Relaxed point defects in NaDySe2 (R-3m)

Each is one defect in a periodic cell, named by the atoms that it adds and removes. Nearby atoms may have rearranged, and its site needn't be the most stable one. Unless it was free, the lattice is the bulk crystal's, which may come from another functional.

One interstitial Se atom (Dy12Na12Se25, charge -2), loosely relaxed in r2SCAN+rVV10:
49
Lattice="-8.2049 2.3685 -6.8642 -2.0512 -8.2899 -6.8642 -10.2561 1.1843 6.8642" pbc="T T T"
Na -10.255 -5.926 -13.66
Dy -10.265 -3.637 -10.075
Se -6.12 -5.918 -8.66
Se -8.185 -2.343 -8.658
Se -12.307 -2.304 -8.644
Se -10.379 -5.994 -8.508
Na -4.121 -4.799 -6.874
Na -6.222 -1.163 -6.874
Na -16.461 -4.74 -6.828
Na -12.331 -4.665 -6.823
Na -8.206 -4.743 -6.8
Na -14.3 -1.155 -6.828
Na -10.247 -1.141 -6.836
Se -14.38 -3.569 -5.053
Se -6.135 -3.54 -5.056
Se -4.109 -7.17 -4.96
Se -8.115 -7.075 -4.979
Se -10.184 -3.489 -4.981
Se -12.334 -0.015 -4.977
Se -8.266 0.025 -4.957
Se -18.51 -3.585 -4.918
Dy -14.338 -6.043 -3.587
Dy -3.963 -2.287 -3.631
Dy -12.308 -2.436 -3.458
Dy -14.417 1.217 -3.458
Dy -6.092 -5.87 -3.418
Dy -16.471 -2.404 -3.438
Dy -8.131 -2.34 -3.415
Dy -10.258 1.184 -3.403
Dy -10.146 -5.856 -3.225
Dy -6.229 1.215 -3.211
Se -14.434 -1.227 -1.9
Se -12.333 -4.745 -1.808
Se -10.218 -1.261 -1.845
Se -6.098 -1.219 -1.778
Se -16.427 2.35 -1.811
Se -12.353 2.442 -1.847
Se -8.075 -4.661 -1.731
Se -2.03 -1.172 -1.708
Na -12.354 -0.022 -0.766
Na -10.287 -3.6 0.043
Na -8.154 -0.058 0.04
Na -4.061 -0.012 0.03
Se -12.257 0.028 1.729
Se -8.229 -2.379 1.811
Se -12.36 -2.911 1.88
Se -14.853 1.411 1.875
Se -9.737 1.484 1.87
Dy -10.35 -1.106 3.277

One interstitial Se atom (Dy12Na12Se25, charge -1, atomic moments summing to 0.7 μB), loosely relaxed in r2SCAN+rVV10:
49
Lattice="-8.2049 2.3685 -6.8642 -2.0512 -8.2899 -6.8642 -10.2561 1.1843 6.8642" pbc="T T T"
Dy -10.283 -3.622 -10.146
Se -6.155 -5.925 -8.671
Se -8.208 -2.37 -8.67
Se -12.305 -2.304 -8.658
Se -10.351 -5.977 -8.564
Na -4.158 -4.79 -6.871
Na -12.332 -4.637 -6.866
Na -6.229 -1.209 -6.869
Na -16.447 -4.769 -6.812
Na -8.212 -4.743 -6.805
Na -14.31 -1.157 -6.825
Na -10.254 -1.171 -6.825
Na -8.215 2.358 -6.797
Se -4.123 -7.155 -4.978
Se -8.15 -7.07 -4.967
Se -18.524 -3.588 -4.969
Se -14.381 -3.583 -5.047
Se -10.198 -3.522 -4.968
Se -6.136 -3.543 -5.026
Se -12.341 -0.02 -4.988
Se -8.259 0.006 -4.976
Dy -3.97 -2.293 -3.558
Dy -14.347 -5.974 -3.48
Dy -16.485 -2.413 -3.46
Dy -12.313 -2.428 -3.46
Dy -14.411 1.21 -3.46
Dy -6.108 -5.879 -3.413
Dy -8.145 -2.35 -3.411
Dy -10.27 1.177 -3.413
Dy -6.226 1.194 -3.282
Dy -10.135 -5.852 -3.189
Se -14.463 -1.244 -1.918
Se -12.335 -4.735 -1.783
Se -10.234 -1.246 -1.842
Se -6.096 -1.215 -1.794
Se -16.421 2.341 -1.784
Se -12.351 2.422 -1.842
Se -8.093 -4.673 -1.712
Se -2.036 -1.175 -1.699
Na -12.424 -0.063 -0.748
Na -8.132 -0.071 0.001
Na -4.09 -0.006 0.04
Na -10.3 -3.566 0.051
Se -11.97 0.193 1.721
Se -8.241 -2.372 1.818
Se -9.721 1.496 1.832
Se -12.408 -2.769 1.862
Se -14.755 1.297 1.862
Dy -10.296 -1.149 3.386

One interstitial Dy atom (Dy13Na12Se24, charge +3), loosely relaxed in r2SCAN+rVV10:
49
Lattice="-8.2049 2.3685 -6.8642 -2.0512 -8.2899 -6.8642 -10.2561 1.1843 6.8642" pbc="T T T"
Dy -10.289 -3.637 -10.235
Se -6.183 -5.941 -8.757
Se -8.237 -2.382 -8.755
Se -10.309 -5.951 -8.65
Se -12.302 -2.432 -8.601
Na -4.112 -5.434 -7.012
Na -6.769 -0.841 -7.008
Na -16.411 -4.694 -6.889
Na -8.218 -4.743 -6.925
Na -20.473 -4.714 -6.842
Na -12.291 -4.732 -6.812
Na -14.408 -1.218 -6.808
Na -10.253 -1.207 -6.807
Se -8.164 -7.036 -5.063
Se -18.532 -3.594 -5.052
Se -14.372 -3.589 -5.05
Se -10.174 -3.551 -5.063
Se -12.326 -0.009 -5.071
Se -4.114 -7.167 -4.959
Se -6.106 -3.526 -4.996
Se -8.264 0.022 -4.955
Dy -12.243 -2.405 -3.561
Dy -14.358 1.258 -3.559
Dy -16.504 -2.422 -3.547
Dy -6.146 -5.971 -3.368
Dy -14.281 -5.882 -3.41
Dy -10.173 -5.873 -3.423
Dy -8.243 -2.338 -3.369
Dy -10.321 1.147 -3.41
Dy -6.243 1.196 -3.369
Dy -4.077 -2.354 -2.951
Se -14.379 -1.199 -2.068
Se -12.25 -4.709 -1.855
Se -16.357 2.403 -1.854
Se -8.155 -4.708 -1.825
Se -10.283 -1.234 -1.827
Se -12.362 2.367 -1.825
Se -6.207 -1.152 -1.738
Se -1.962 -1.133 -1.739
Na -11.696 0.349 -0.094
Na -10.221 -3.575 -0.024
Na -4.123 0.017 0.05
Na -8.191 0.011 0.051
Dy -14.35 -1.177 0.575
Se -8.241 -2.363 1.812
Se -12.348 -2.348 1.888
Se -14.361 1.142 1.889
Se -10.174 1.231 1.91
Dy -10.183 -1.138 3.452

One interstitial Dy atom (Dy13Na12Se24, charge +2, atomic moments summing to 0.7 μB), loosely relaxed in r2SCAN+rVV10:
49
Lattice="-8.2049 2.3685 -6.8642 -2.0512 -8.2899 -6.8642 -10.2561 1.1843 6.8642" pbc="T T T"
Dy -10.299 -3.618 -10.231
Se -6.182 -5.933 -8.747
Se -8.23 -2.388 -8.747
Se -10.302 -5.946 -8.647
Se -12.301 -2.431 -8.599
Na -4.111 -5.428 -7.008
Na -6.761 -0.846 -7.002
Na -16.415 -4.696 -6.885
Na -8.219 -4.745 -6.911
Na -20.479 -4.718 -6.841
Na -12.287 -4.716 -6.814
Na -14.388 -1.201 -6.813
Na -10.275 -1.19 -6.828
Se -8.16 -7.048 -5.056
Se -14.369 -3.588 -5.051
Se -10.184 -3.543 -5.057
Se -12.317 -0.005 -5.051
Se -4.12 -7.168 -4.961
Se -18.534 -3.595 -5.043
Se -6.149 -3.549 -4.991
Se -8.269 0.018 -4.958
Dy -16.489 -2.416 -3.538
Dy -12.254 -2.409 -3.544
Dy -14.368 1.249 -3.544
Dy -14.3 -5.905 -3.414
Dy -10.172 -5.874 -3.422
Dy -6.136 -5.939 -3.366
Dy -8.207 -2.347 -3.37
Dy -10.308 1.157 -3.401
Dy -6.233 1.18 -3.363
Dy -4.09 -2.363 -3.078
Se -14.373 -1.197 -2.066
Se -12.252 -4.72 -1.857
Se -16.367 2.405 -1.855
Se -8.167 -4.714 -1.811
Se -10.273 -1.231 -1.828
Se -12.359 2.371 -1.825
Se -6.204 -1.147 -1.732
Se -1.961 -1.129 -1.734
Na -11.71 0.336 -0.093
Na -10.225 -3.575 -0.019
Na -8.174 0.006 0.047
Na -4.119 -0.011 0.035
Dy -14.356 -1.179 0.605
Se -8.239 -2.362 1.814
Se -12.3 -2.371 1.877
Se -14.359 1.195 1.877
Se -10.172 1.231 1.897
Dy -10.216 -1.144 3.45

Se in place of one Na atom (Dy12Na11Se25, charge +1), relaxed in r2SCAN+rVV10:
48
Lattice="-8.2049 2.3685 -6.8642 -2.0512 -8.2899 -6.8642 -10.2561 1.1843 6.8642" pbc="T T T"
Dy -10.123 -3.499 -10.242
Se -12.313 -2.394 -8.754
Se -10.257 -5.921 -8.744
Se -6.077 -5.894 -8.66
Se -8.138 -2.314 -8.662
Na -16.457 -4.75 -6.853
Na -12.29 -4.744 -6.898
Na -8.214 -4.738 -6.886
Na -10.33 -1.293 -6.885
Se -9.296 1.739 -6.399
Se -8.201 -7.088 -5.06
Se -10.242 -3.556 -5.055
Se -6.186 -3.57 -5.057
Se -14.348 -3.533 -5.081
Se -12.335 -0.014 -5.064
Se -4.013 -6.968 -5.043
Se -18.423 -3.528 -4.995
Se -8.042 0.013 -5.046
Dy -14.302 -5.845 -3.478
Dy -12.303 -2.375 -3.454
Dy -4.172 -2.405 -3.499
Dy -14.365 1.195 -3.454
Dy -10.297 1.165 -3.472
Dy -10.288 -5.941 -3.421
Dy -6.239 -5.913 -3.404
Dy -8.241 -2.443 -3.403
Dy -16.364 -2.342 -3.445
Dy -6.043 1.275 -3.38
Se -12.297 -4.72 -1.86
Se -10.248 -1.165 -1.87
Se -6.184 -1.172 -1.89
Se -2.055 -1.185 -1.914
Se -16.391 2.371 -1.853
Se -12.288 2.37 -1.866
Se -8.218 -4.742 -1.813
Se -14.317 -1.159 -1.846
Na -14.275 -3.469 -0.063
Na -16.291 0.029 -0.06
Na -10.304 -3.594 0.007
Na -6.151 -3.549 -0.023
Na -12.287 0.01 -0.006
Na -8.212 0.018 -0.033
Na -4.235 -0.017 -0.022
Se -8.187 -2.368 1.783
Se -10.242 1.197 1.797
Se -12.285 -2.332 1.86
Se -14.317 1.189 1.859
Dy -10.163 -1.168 3.387

Se in place of one Na atom (Dy12Na11Se25, charge +3), relaxed in r2SCAN+rVV10:
48
Lattice="-8.2049 2.3685 -6.8642 -2.0512 -8.2899 -6.8642 -10.2561 1.1843 6.8642" pbc="T T T"
Dy -10.246 -3.532 -10.283
Se -10.256 -5.922 -8.72
Se -6.178 -5.896 -8.73
Se -12.323 -2.388 -8.746
Se -8.193 -2.405 -8.726
Na -8.247 -4.76 -6.887
Na -12.307 -4.74 -6.866
Na -4.135 -4.688 -6.868
Na -14.358 -1.186 -6.864
Na -10.291 -1.245 -6.888
Na -6.129 -1.232 -6.863
Na -16.334 -4.751 -6.846
Se -3.953 -7.204 -5.229
Se -18.608 -3.643 -5.23
Se -8.22 0.167 -5.22
Se -6.177 -3.57 -5.054
Se -8.215 -7.133 -5.007
Se -14.336 -3.552 -4.986
Se -10.289 -3.547 -5.003
Se -12.308 0.005 -5.021
Dy -10.261 -5.929 -3.469
Dy -4.181 -2.412 -3.483
Dy -12.298 -2.295 -3.456
Dy -14.383 -5.92 -3.45
Dy -6.22 -5.901 -3.415
Dy -8.216 -2.432 -3.419
Dy -16.334 -2.325 -3.385
Dy -14.3 1.165 -3.447
Dy -10.245 1.187 -3.399
Dy -6.134 1.172 -3.42
Se -10.228 -1.194 -1.863
Se -6.177 -1.193 -1.877
Se -12.293 2.392 -1.864
Se -8.207 -4.739 -1.844
Se -14.336 -1.171 -1.814
Se -12.294 -4.923 -1.635
Se -1.901 -1.099 -1.638
Se -16.551 2.46 -1.648
Se -12.31 -7.1 -0.004
Na -10.234 -3.488 0.028
Na -12.267 0.019 0.02
Na -8.207 0 -0.001
Na -4.175 0.012 -0.027
Se -8.19 -2.351 1.876
Se -12.323 -2.335 1.862
Se -14.334 1.155 1.859
Se -10.257 1.183 1.852
Dy -10.264 -1.209 3.416

Se in place of one Na atom (Dy12Na11Se25, charge -1), loosely relaxed in r2SCAN+rVV10:
48
Lattice="-8.2049 2.3685 -6.8642 -2.0512 -8.2899 -6.8642 -10.2561 1.1843 6.8642" pbc="T T T"
Dy -10.243 -3.532 -10.316
Se -10.24 -5.906 -8.694
Se -6.156 -5.931 -8.696
Se -12.331 -2.384 -8.707
Se -8.184 -2.372 -8.649
Na -12.31 -4.751 -6.856
Na -8.222 -4.78 -6.881
Na -16.4 -4.703 -6.832
Na -10.197 -1.423 -6.707
Se -6.218 -3.604 -5.093
Se -12.268 -0.001 -5.054
Se -8.211 -7.114 -5.029
Se -4.117 -7.067 -4.972
Se -10.248 -3.628 -5.001
Se -18.442 -3.526 -5.012
Se -14.344 -3.511 -5.024
Se -8.191 -0.026 -5.033
Dy -4.211 -2.442 -3.578
Dy -12.291 -2.329 -3.452
Dy -10.216 1.206 -3.47
Dy -6.175 1.202 -3.471
Dy -6.16 -5.956 -3.408
Dy -14.355 -5.865 -3.441
Dy -8.215 -2.361 -3.421
Dy -16.431 -2.338 -3.411
Dy -14.323 1.156 -3.442
Dy -10.24 -5.956 -3.343
Se -6.167 -1.182 -1.862
Se -8.17 -4.725 -1.8
Se -12.101 -4.515 -1.786
Se -14.332 -1.202 -1.818
Se -10.232 -1.146 -1.836
Se -16.203 2.331 -1.802
Se -12.267 2.349 -1.82
Se -2.396 -1.741 -1.623
Na -14.296 -3.611 -0.001
Na -6.144 -3.502 -0.001
Na -16.401 0.027 0
Na -12.271 -0.006 0.003
Na -8.21 -0.001 0.012
Na -4.084 0.036 0.023
Na -10.17 -3.494 0.087
Se -14.329 1.184 1.839
Se -12.26 -2.324 1.862
Se -8.245 -2.314 1.911
Se -10.253 1.181 1.86
Dy -10.295 -1.029 3.689
Se -11.129 1.303 5.565

Se in place of one Na atom (Dy12Na11Se25, charge -3), loosely relaxed in r2SCAN+rVV10:
48
Lattice="-8.2049 2.3685 -6.8642 -2.0512 -8.2899 -6.8642 -10.2561 1.1843 6.8642" pbc="T T T"
Dy -10.255 -3.744 -10.724
Se -10.249 -5.92 -8.723
Se -12.251 -2.424 -8.737
Se -8.239 -2.407 -8.746
Se -6.058 -5.982 -8.589
Na -16.48 -4.798 -6.885
Na -12.273 -4.734 -6.889
Na -8.17 -4.75 -6.893
Na -6.23 -1.153 -6.868
Na -10.197 -1.128 -6.916
Na -4.006 -4.913 -6.837
Se -8.241 -7.117 -5.053
Se -14.365 -3.526 -5.132
Se -10.183 -3.524 -5.135
Se -12.324 0.018 -5.094
Se -6.153 -3.589 -5.009
Se -8.211 -0.014 -4.946
Se -4.556 -7.258 -4.799
Se -18.011 -3.71 -4.814
Dy -12.308 -2.347 -3.576
Dy -14.355 -5.916 -3.523
Dy -10.285 -5.926 -3.505
Dy -8.209 -2.375 -3.442
Dy -4.065 -2.419 -3.419
Dy -14.367 1.189 -3.437
Dy -10.299 1.163 -3.37
Dy -6.111 1.16 -3.376
Dy -6.224 -5.915 -3.274
Dy -16.342 -2.367 -3.289
Se -12.323 -4.653 -2.247
Se -2.055 -1.176 -1.885
Se -16.407 2.362 -1.893
Se -8.323 -4.728 -1.788
Se -10.268 -1.257 -1.819
Se -6.138 -1.252 -1.791
Se -14.262 -1.179 -1.8
Se -12.379 2.308 -1.698
Na -10.372 -3.724 0.021
Na -6.17 -3.59 -0.027
Na -8.206 -0.05 -0.019
Na -12.306 -0.041 0.013
Na -4.053 -0.045 -0.037
Se -12.321 -5.761 0.454
Se -10.261 1.133 1.749
Se -8.2 -2.404 1.849
Se -12.294 -2.29 1.824
Se -14.397 1.108 1.823
Dy -10.267 -1.196 3.456

Se in place of one Na atom (Dy12Na11Se25, charge +2, atomic moments summing to 0.7 μB), relaxed in r2SCAN+rVV10:
48
Lattice="-8.2049 2.3685 -6.8642 -2.0512 -8.2899 -6.8642 -10.2561 1.1843 6.8642" pbc="T T T"
Dy -10.304 -3.522 -10.272
Se -10.257 -5.914 -8.702
Se -6.169 -5.908 -8.735
Se -8.19 -2.412 -8.735
Se -12.324 -2.339 -8.681
Na -16.388 -4.751 -6.867
Na -8.215 -4.755 -6.881
Na -12.31 -4.742 -6.862
Na -10.258 -1.244 -6.873
Na -4.133 -4.725 -6.841
Se -18.651 -3.629 -5.219
Se -8.234 0.198 -5.205
Se -8.188 -7.119 -5.046
Se -4.168 -7.068 -5.007
Se -14.334 -3.57 -4.997
Se -10.271 -3.568 -5.004
Se -6.177 -3.529 -5.028
Se -12.279 -0.018 -5.044
Dy -10.225 -5.975 -3.468
Dy -4.17 -2.394 -3.46
Dy -12.287 -2.307 -3.467
Dy -14.314 1.167 -3.472
Dy -14.365 -5.935 -3.444
Dy -6.199 -5.906 -3.393
Dy -8.226 -2.422 -3.408
Dy -16.346 -2.346 -3.408
Dy -10.284 1.234 -3.4
Dy -6.152 1.191 -3.425
Se -10.245 -1.174 -1.862
Se -6.179 -1.172 -1.867
Se -16.344 2.327 -1.861
Se -8.234 -4.717 -1.826
Se -14.337 -1.212 -1.84
Se -12.324 2.379 -1.821
Se -12.28 -4.951 -1.65
Se -1.863 -1.112 -1.649
Se -12.31 -7.098 -0.007
Na -6.154 -3.555 -0.001
Na -10.253 -3.494 0.009
Na -16.384 -0.013 -0.026
Na -12.298 0.013 0.012
Na -8.204 0.003 -0.004
Na -4.127 0.015 -0.004
Se -8.188 -2.4 1.814
Se -10.256 1.173 1.836
Se -12.324 -2.329 1.869
Se -14.345 1.167 1.865
Dy -10.209 -1.219 3.405

Se in place of one Na atom (Dy12Na11Se25, charge -2, atomic moments summing to 0.8 μB), loosely relaxed in r2SCAN+rVV10:
48
Lattice="-8.2049 2.3685 -6.8642 -2.0512 -8.2899 -6.8642 -10.2561 1.1843 6.8642" pbc="T T T"
Se -10.063 -5.665 -12.504
Dy -10.249 -3.675 -10.589
Se -6.229 -5.953 -8.751
Se -10.248 -5.917 -8.77
Se -12.267 -2.396 -8.751
Se -8.256 -2.419 -8.747
Na -16.323 -4.83 -6.917
Na -12.268 -4.755 -6.896
Na -8.227 -4.765 -6.871
Na -4.124 -4.783 -6.889
Na -14.358 -1.186 -6.858
Na -10.285 -1.236 -6.941
Na -6.189 -1.223 -6.887
Se -4.553 -6.983 -5.072
Se -17.971 -3.319 -5.105
Se -8.275 -0.42 -5.072
Se -12.314 -0.006 -5.094
Se -8.285 -7.084 -4.996
Se -10.265 -3.635 -5.004
Se -6.181 -3.586 -4.994
Se -14.299 -3.549 -5.018
Dy -6.289 1.277 -3.766
Dy -10.123 1.26 -3.733
Dy -12.265 -2.365 -3.452
Dy -4.125 -2.373 -3.454
Dy -10.317 -5.962 -3.359
Dy -14.379 -5.919 -3.407
Dy -14.332 1.212 -3.442
Dy -6.232 -5.896 -3.304
Dy -8.215 -2.448 -3.326
Dy -16.304 -2.318 -3.281
Se -12.347 -4.699 -1.85
Se -2.085 -1.201 -1.874
Se -10.249 -1.109 -1.87
Se -6.164 -1.137 -1.894
Se -12.229 2.325 -1.866
Se -14.263 -1.141 -1.777
Se -16.399 2.308 -1.834
Se -8.289 -4.784 -1.712
Na -4.193 -0.014 -0.093
Na -10.297 -3.457 -0.036
Na -12.25 0.03 -0.015
Na -8.203 0.037 -0.035
Se -12.315 -2.36 1.772
Se -14.361 1.174 1.769
Se -10.281 1.168 1.843
Se -8.172 -2.333 1.852
Dy -10.263 -1.198 3.461

Se in place of one Dy atom (Dy11Na12Se25, charge -1), relaxed in r2SCAN+rVV10:
48
Lattice="-8.2049 2.3685 -6.8642 -2.0512 -8.2899 -6.8642 -10.2561 1.1843 6.8642" pbc="T T T"
Dy -10.258 -3.547 -10.294
Se -10.27 -5.916 -8.683
Se -6.218 -5.899 -8.658
Se -12.253 -2.324 -8.681
Se -8.201 -2.339 -8.709
Na -4.13 -4.726 -6.856
Na -16.379 -4.638 -6.859
Na -2.1 -8.181 -6.837
Na -12.256 -4.656 -6.82
Na -8.271 -4.646 -6.815
Na -6.159 -1.286 -6.793
Na -10.243 -1.159 -6.822
Se -8.007 -7.073 -5.139
Se -10.255 -3.455 -5.075
Se -4.137 -7.084 -4.99
Se -14.368 -3.551 -5.006
Se -18.469 -3.543 -5.019
Se -6.127 -3.543 -5.007
Se -12.343 0.012 -5.005
Se -8.215 0.027 -5.023
Dy -14.41 1.199 -3.473
Dy -12.249 -2.46 -3.425
Dy -8.265 -2.454 -3.427
Dy -16.413 -2.373 -3.426
Dy -4.085 -2.329 -3.431
Dy -10.285 1.19 -3.424
Dy -6.169 1.174 -3.439
Dy -6.171 -5.852 -3.301
Dy -14.342 -5.845 -3.313
Se -14.386 -1.146 -1.862
Se -12.417 -4.683 -1.756
Se -8.12 -4.684 -1.774
Se -10.263 -1.166 -1.81
Se -6.137 -1.167 -1.843
Se -2.007 -1.186 -1.833
Se -12.341 2.367 -1.809
Se -16.438 2.335 -1.621
Na -10.268 -3.632 -0.103
Na -12.409 -0.067 -0.075
Na -8.188 -0.046 -0.064
Na -6.136 -3.551 -0.009
Na -4.021 -0.083 -0.049
Se -10.436 1.183 1.738
Se -12.299 -2.364 1.84
Se -8.225 -2.408 1.799
Se -14.337 1.216 1.837
Se -8.191 1.202 3.021
Dy -10.227 -1.183 3.386

Se in place of one Dy atom (Dy11Na12Se25, charge -3), relaxed in r2SCAN+rVV10:
48
Lattice="-8.2049 2.3685 -6.8642 -2.0512 -8.2899 -6.8642 -10.2561 1.1843 6.8642" pbc="T T T"
Dy -10.244 -3.539 -10.302
Se -10.246 -5.912 -8.715
Se -6.129 -5.925 -8.746
Se -8.191 -2.388 -8.7
Se -12.268 -2.349 -8.714
Na -4.185 -4.701 -6.857
Na -8.273 -4.752 -6.785
Na -12.232 -4.66 -6.844
Na -16.291 -4.632 -6.847
Na -6.198 -1.362 -6.781
Na -10.252 -1.164 -6.818
Se -7.937 -7.127 -5.22
Se -10.257 -3.44 -5.073
Se -4.045 -7.096 -5.018
Se -18.437 -3.529 -5.035
Se -14.321 -3.537 -5.029
Se -6.138 -3.543 -5.016
Se -12.353 0.04 -4.988
Se -8.203 0.017 -5.004
Dy -14.532 1.413 -3.466
Dy -14.139 -5.918 -3.419
Dy -6.231 -5.918 -3.432
Dy -8.269 -2.459 -3.413
Dy -16.379 -2.367 -3.437
Dy -12.253 -2.404 -3.422
Dy -4.087 -2.347 -3.423
Dy -10.286 1.194 -3.448
Dy -6.125 1.185 -3.446
Se -6.14 -1.159 -1.85
Se -14.388 -1.123 -1.915
Se -12.31 2.395 -1.852
Se -8.083 -4.684 -1.768
Se -10.242 -1.152 -1.821
Se -2.03 -1.191 -1.816
Se -12.469 -4.551 -1.682
Se -16.228 2.16 -1.347
Na -12.244 -7.011 -0.065
Na -10.242 -3.598 -0.107
Na -12.489 -0.077 -0.12
Na -6.109 -3.518 -0.001
Na -4 -0.019 -0.031
Na -8.165 0.093 0.076
Se -10.546 1.154 1.433
Se -12.325 -2.366 1.83
Se -8.225 -2.387 1.796
Se -14.337 1.188 1.869
Dy -10.236 -1.161 3.41
Se -8.838 1.072 3.49

Se in place of one Dy atom (Dy11Na12Se25, charge -5), loosely relaxed in r2SCAN+rVV10:
48
Lattice="-8.2049 2.3685 -6.8642 -2.0512 -8.2899 -6.8642 -10.2561 1.1843 6.8642" pbc="T T T"
Dy -10.233 -3.497 -10.27
Se -6.167 -5.878 -8.755
Se -10.294 -5.9 -8.654
Se -8.201 -2.377 -8.721
Se -12.267 -2.345 -8.667
Na -16.523 -4.717 -6.979
Na -4.123 -4.749 -6.86
Na -8.272 -4.746 -6.779
Na -10.197 -1.127 -6.837
Na -12.264 -4.739 -6.747
Na -6.204 -1.58 -6.716
Se -7.576 -7.133 -5.412
Se -14.386 -3.514 -5.079
Se -10.235 -3.39 -5.092
Se -3.961 -7.122 -4.981
Se -18.464 -3.548 -5.024
Se -12.344 0.031 -4.984
Se -6.119 -3.58 -4.941
Se -8.234 0.006 -4.925
Se -10.242 -7.056 -3.79
Dy -14.293 -5.891 -3.499
Dy -16.428 -2.303 -3.457
Dy -14.613 1.571 -3.461
Dy -6.228 -5.947 -3.418
Dy -12.281 -2.428 -3.448
Dy -8.277 -2.447 -3.366
Dy -4.058 -2.347 -3.396
Dy -10.318 1.184 -3.413
Dy -6.178 1.187 -3.381
Se -14.395 -1.182 -1.952
Se -12.449 -4.648 -1.781
Se -10.286 -1.168 -1.793
Se -6.138 -1.156 -1.802
Se -1.971 -1.157 -1.846
Se -12.349 2.405 -1.833
Se -8.073 -4.649 -1.737
Se -16.409 1.798 -1.231
Na -12.16 -7.061 -0.112
Na -10.294 -3.586 -0.076
Na -12.651 -0.107 -0.139
Na -3.813 -0.106 -0.113
Na -6.128 -3.484 0.029
Na -8.204 0.278 0.286
Se -10.878 1.11 1.436
Se -8.243 -2.376 1.767
Se -12.31 -2.352 1.877
Se -14.478 1.171 1.921
Dy -9.991 -0.793 3.417

Se in place of one Dy atom (Dy11Na12Se25, charge -2, atomic moments summing to 0.7 μB), relaxed in r2SCAN+rVV10:
48
Lattice="-8.2049 2.3685 -6.8642 -2.0512 -8.2899 -6.8642 -10.2561 1.1843 6.8642" pbc="T T T"
Dy -10.258 -3.527 -10.295
Se -10.285 -5.904 -8.693
Se -6.197 -5.905 -8.703
Se -12.28 -2.344 -8.695
Se -8.209 -2.335 -8.725
Na -16.435 -4.659 -6.882
Na -4.129 -4.733 -6.877
Na -8.278 -4.642 -6.852
Na -2.123 -8.171 -6.837
Na -12.262 -4.711 -6.793
Na -6.16 -1.341 -6.781
Na -10.247 -1.156 -6.835
Se -7.943 -7.057 -5.295
Se -10.252 -3.445 -5.081
Se -4.122 -7.083 -4.991
Se -18.474 -3.535 -5.023
Se -14.376 -3.536 -5.039
Se -6.142 -3.544 -5.015
Se -12.338 0.015 -4.998
Se -8.229 0.024 -5.006
Dy -14.431 1.239 -3.461
Dy -14.3 -5.873 -3.404
Dy -6.219 -5.871 -3.359
Dy -12.26 -2.465 -3.433
Dy -16.414 -2.358 -3.43
Dy -8.271 -2.443 -3.421
Dy -4.097 -2.343 -3.431
Dy -10.291 1.194 -3.424
Dy -6.177 1.186 -3.432
Se -14.376 -1.156 -1.872
Se -12.42 -4.69 -1.774
Se -10.274 -1.165 -1.815
Se -6.148 -1.158 -1.844
Se -2.033 -1.178 -1.845
Se -12.361 2.386 -1.824
Se -8.085 -4.645 -1.742
Se -16.563 2.189 -1.457
Na -10.282 -3.62 -0.099
Na -3.998 -0.084 -0.068
Na -6.111 -3.518 0.008
Na -12.415 -0.038 -0.049
Na -8.214 0.027 0.013
Se -10.471 1.145 1.685
Se -12.307 -2.358 1.844
Se -8.223 -2.395 1.795
Se -14.385 1.206 1.847
Se -7.841 1.117 3.3
Dy -10.186 -1.082 3.375

Se in place of one Dy atom (Dy11Na12Se25, charge -4, atomic moments summing to 0.6 μB), loosely relaxed in r2SCAN+rVV10:
48
Lattice="-8.2049 2.3685 -6.8642 -2.0512 -8.2899 -6.8642 -10.2561 1.1843 6.8642" pbc="T T T"
Dy -10.246 -3.496 -10.291
Se -6.171 -5.877 -8.761
Se -10.286 -5.899 -8.691
Se -12.281 -2.353 -8.694
Se -8.208 -2.353 -8.737
Na -16.477 -4.692 -6.94
Na -4.117 -4.741 -6.872
Na -12.266 -4.716 -6.79
Na -8.266 -4.733 -6.811
Na -10.23 -1.151 -6.837
Na -6.198 -1.545 -6.724
Se -7.747 -7.145 -5.377
Se -14.382 -3.506 -5.085
Se -10.238 -3.432 -5.088
Se -4.024 -7.107 -4.992
Se -6.126 -3.586 -4.977
Se -18.467 -3.532 -5.033
Se -12.344 0.032 -4.992
Se -8.233 0.006 -4.962
Dy -14.286 -5.878 -3.5
Dy -12.273 -2.435 -3.454
Dy -16.414 -2.306 -3.457
Dy -6.253 -5.934 -3.431
Dy -8.267 -2.456 -3.388
Dy -4.068 -2.358 -3.414
Dy -10.308 1.181 -3.428
Dy -6.173 1.189 -3.414
Dy -14.56 1.462 -3.437
Se -14.373 -1.165 -1.928
Se -1.995 -1.152 -1.852
Se -12.452 -4.654 -1.791
Se -10.273 -1.174 -1.814
Se -6.137 -1.149 -1.84
Se -12.348 2.401 -1.836
Se -8.064 -4.645 -1.737
Se -16.44 1.868 -1.25
Na -12.242 -7.033 -0.066
Na -10.286 -3.593 -0.093
Na -12.543 -0.077 -0.108
Na -3.893 -0.072 -0.099
Na -6.118 -3.47 0.008
Na -8.206 0.227 0.241
Se -10.711 1.132 1.494
Se -8.235 -2.36 1.772
Se -12.29 -2.34 1.863
Se -14.442 1.173 1.883
Dy -10.044 -0.881 3.422
Se -8.147 1.171 3.436
